Relaxed crystal structures

Ca2RhO5 (Pna21), relaxed in r2SCAN:
{"group": "Pna2_1", "cell": {"a": 7.164, "b": 10.513, "c": 5.217}, "sites": [["Ca", "4a", 0.0127, 0.2214, 0.2522], ["Ca", "4a", 0.327, 0.9186, 0.26], ["Rh", "4a", 0.3197, 0.5589, 0.2582], ["O", "4a", 0.5513, 0.4976, 0.0823], ["O", "4a", 0.2304, 0.3827, 0.218], ["O", "4a", 0.446, 0.7138, 0.2844], ["O", "4a", 0.1989, 0.6173, 0.9645], ["O", "4a", 0.1212, 0.5921, 0.472]]}

Ca2RhO5 (Pnma), relaxed in r2SCAN:
{"group": "Pnma", "cell": {"a": 6.988, "b": 5.31, "c": 10.449}, "sites": [["Ca", "4c", 0.0186, 0.25, 0.2125], ["Ca", "4c", 0.3176, 0.25, 0.9177], ["Rh", "4c", 0.3077, 0.25, 0.5604], ["O", "4a", 0, 0, 0], ["O", "4c", 0.221, 0.25, 0.3818], ["O", "4c", 0.4412, 0.25, 0.7149], ["O", "8d", 0.1444, -0.0054, 0.6069]]}

Sr2RhO5 (Pna21), relaxed in r2SCAN:
{"group": "Pna2_1", "cell": {"a": 7.146, "b": 10.962, "c": 5.463}, "sites": [["Sr", "4a", 0.0218, 0.2092, 0.252], ["Sr", "4a", 0.3289, 0.9189, 0.247], ["Rh", "4a", 0.319, 0.5633, 0.2507], ["O", "4a", 0.5246, 0.5013, 0.0334], ["O", "4a", 0.2135, 0.3989, 0.2369], ["O", "4a", 0.461, 0.7061, 0.2617], ["O", "4a", 0.1761, 0.6167, 0.9865], ["O", "4a", 0.1515, 0.6136, 0.4868]]}

Sr2RhO5 (Pna21), relaxed in r2SCAN:
{"group": "Pna2_1", "cell": {"a": 14.343, "b": 5.466, "c": 10.942}, "sites": [["Sr", "4a", 0.3837, 0.2374, 0], ["Sr", "4a", 0.0429, 0.2471, 0.2896], ["Sr", "4a", 0.134, 0.2367, 0.9196], ["Sr", "4a", 0.2925, 0.2397, 0.6303], ["Rh", "4a", 0.286, 0.2374, 0.2737], ["Rh", "4a", 0.0352, 0.2432, 0.6461], ["O", "4a", 0.2814, 0.0068, 0.8309], ["O", "4a", 0.1992, 0.008, 0.3226], ["O", "4a", 0.531, 0.0155, 0.0936], ["O", "4a", 0.9469, 0.017, 0.5952], ["O", "4a", 0.8929, 0.0492, 0.2146], ["O", "4a", 0.6437, 0.0517, 0.7031], ["O", "4a", 0.7313, 0.231, 0.1106], ["O", "4a", 0.3574, 0.2101, 0.4151], ["O", "4a", 0.4816, 0.2283, 0.8099], ["O", "4a", 0.1048, 0.2201, 0.5032]]}

Sr2RhO5 (P212121), relaxed in r2SCAN:
{"group": "P2_12_12_1", "cell": {"a": 7.185, "b": 5.454, "c": 10.972}, "sites": [["Sr", "4a", 0.0174, 0.237, 0.4609], ["Sr", "4a", 0.3374, 0.2562, 0.1698], ["Rh", "4a", 0.3227, 0.2569, 0.8133], ["O", "4a", 0.5353, 0.0576, 0.752], ["O", "4a", 0.2137, 0.2412, 0.6498], ["O", "4a", 0.4629, 0.2848, 0.9559], ["O", "4a", 0.1891, 0.9849, 0.8654], ["O", "4a", 0.1472, 0.4837, 0.865]]}

Fe2TiO5 (Cmcm), relaxed in r2SCAN:
{"group": "Cmcm", "cell": {"a": 3.7, "b": 9.851, "c": 9.954}, "sites": [["Ti", "4c", 0, 0.1797, 0.25], ["Fe", "8f", 0, 0.1397, 0.5627], ["O", "4c", 0, 0.7474, 0.25], ["O", "8f", 0, 0.0472, 0.1187], ["O", "8f", 0, 0.3075, 0.0779]]}

Sr2RhO5 (P21/c), relaxed in r2SCAN:
{"group": "P2_1/c", "cell": {"a": 13.091, "b": 5.469, "c": 14.345, "beta": 123.36}, "sites": [["Sr", "4e", 0.2105, 0.2408, 0.8637], ["Sr", "4e", 0.9203, 0.2526, 0.3773], ["Sr", "4e", 0.2903, 0.2615, 0.1537], ["Sr", "4e", 0.5791, 0.2469, 0.9578], ["Rh", "4e", 0.5642, 0.2601, 0.1929], ["Rh", "4e", 0.936, 0.2562, 0.1288], ["O", "4e", 0.5087, 0.0481, 0.2726], ["O", "4e", 0.401, 0.2253, 0.0568], ["O", "4e", 0.7063, 0.2923, 0.3342], ["O", "4e", 0.6216, 0.991, 0.1545], ["O", "4e", 0.6116, 0.4896, 0.1293], ["O", "4e", -0.0022, 0.0504, 0.2673], ["O", "4e", 0.0994, 0.2317, 0.1558], ["O", "4e", 0.7938, 0.2746, 0.1283], ["O", "4e", 0.8831, 0.9835, 0.0364], ["O", "4e", 0.8834, 0.4821, 0.0144]]}
